Relaxed surfaces of As2MgO6 (P42/mnm)

Miller indices refer to the conventional cell with roughly a = 4.4 Å, c = 8.8 Å. A slab's termination, or an adsorbate's site, needn't be the most stable one. Unless it was free, the lattice is the bulk crystal's, which may come from another functional.

A (001) slab (8 As, 4 Mg and 24 O atoms), relaxed in r2SCAN:
36
Lattice="4.4347 0 0 0 4.4347 0 0 0 30.2493" pbc="T T F"
O 1.085 1.085 6.87
O 3.349 3.349 6.87
As 0 0 7.464
Mg 2.217 2.217 8.361
O 3.595 0.839 8.781
O 0.839 3.595 8.781
As 0 0 10.222
O 1.324 1.324 10.174
O 3.11 3.11 10.174
O 3.538 0.896 11.49
As 2.217 2.217 11.492
O 0.896 3.538 11.49
Mg 0 0 13.017
O 1.409 1.409 12.961
O 3.026 3.026 12.961
As 2.217 2.217 14.405
O 3.534 0.901 14.514
O 0.901 3.534 14.514
O 1.317 1.317 15.735
O 3.118 3.118 15.735
As 0 0 15.844
Mg 2.217 2.217 17.233
O 3.626 0.808 17.289
O 0.808 3.626 17.289
As 0 0 18.757
O 1.321 1.321 18.76
O 3.114 3.114 18.76
As 2.217 2.217 20.028
O 3.542 0.893 20.075
O 0.893 3.542 20.075
O 1.378 1.378 21.468
O 3.057 3.057 21.468
Mg 0 0 21.888
As 2.217 2.217 22.785
O 3.303 1.132 23.379
O 1.132 3.303 23.379

A (101) slab (12 As, 6 Mg and 36 O atoms), relaxed in r2SCAN:
54
Lattice="4.4347 0 0 0 9.6631 0 0 0 25.1954" pbc="T T F"
O 0.534 4.427 6.87
O 1.684 9.259 6.87
O 3.698 1.74 7.053
O 2.954 6.572 7.053
As 4.423 3.082 7.626
As 2.23 7.913 7.626
Mg 2.395 0.855 8.301
Mg 4.257 5.687 8.301
O 1.315 2.496 8.624
O 0.903 7.327 8.624
O 3.409 3.931 8.804
O 3.243 8.762 8.804
O 0.877 0.096 9.921
O 1.34 4.927 9.921
As 2.21 3.29 10.033
As 0.008 8.121 10.033
O 3.178 1.723 10.067
O 3.474 6.555 10.067
O 0.931 2.6 11.133
O 1.287 7.431 11.133
As 0.021 1.019 11.272
As 2.197 5.851 11.272
O 3.014 4.212 11.377
O 3.638 9.043 11.377
O 1.302 0.485 12.553
O 3.519 1.798 12.643
Mg 0 3.557 12.598
O 0.916 5.316 12.553
O 3.133 6.63 12.643
Mg 2.217 8.389 12.598
O 1.421 2.903 13.819
O 0.797 7.734 13.819
As 2.238 1.264 13.923
As 4.414 6.095 13.923
O 3.504 4.515 14.062
O 3.148 9.346 14.062
O 0.961 0.56 15.129
O 1.257 5.391 15.129
As 2.225 3.825 15.162
As 4.427 8.656 15.162
O 3.095 2.187 15.275
O 3.557 7.019 15.275
O 1.025 3.184 16.391
O 1.192 8.015 16.391
O 3.12 4.619 16.571
O 3.532 9.45 16.571
Mg 0.178 1.428 16.894
Mg 2.04 6.259 16.894
As 0.012 4.033 17.569
As 2.205 8.864 17.569
O 1.48 0.543 18.142
O 0.737 5.374 18.142
O 3.901 2.687 18.325
O 2.751 7.519 18.325
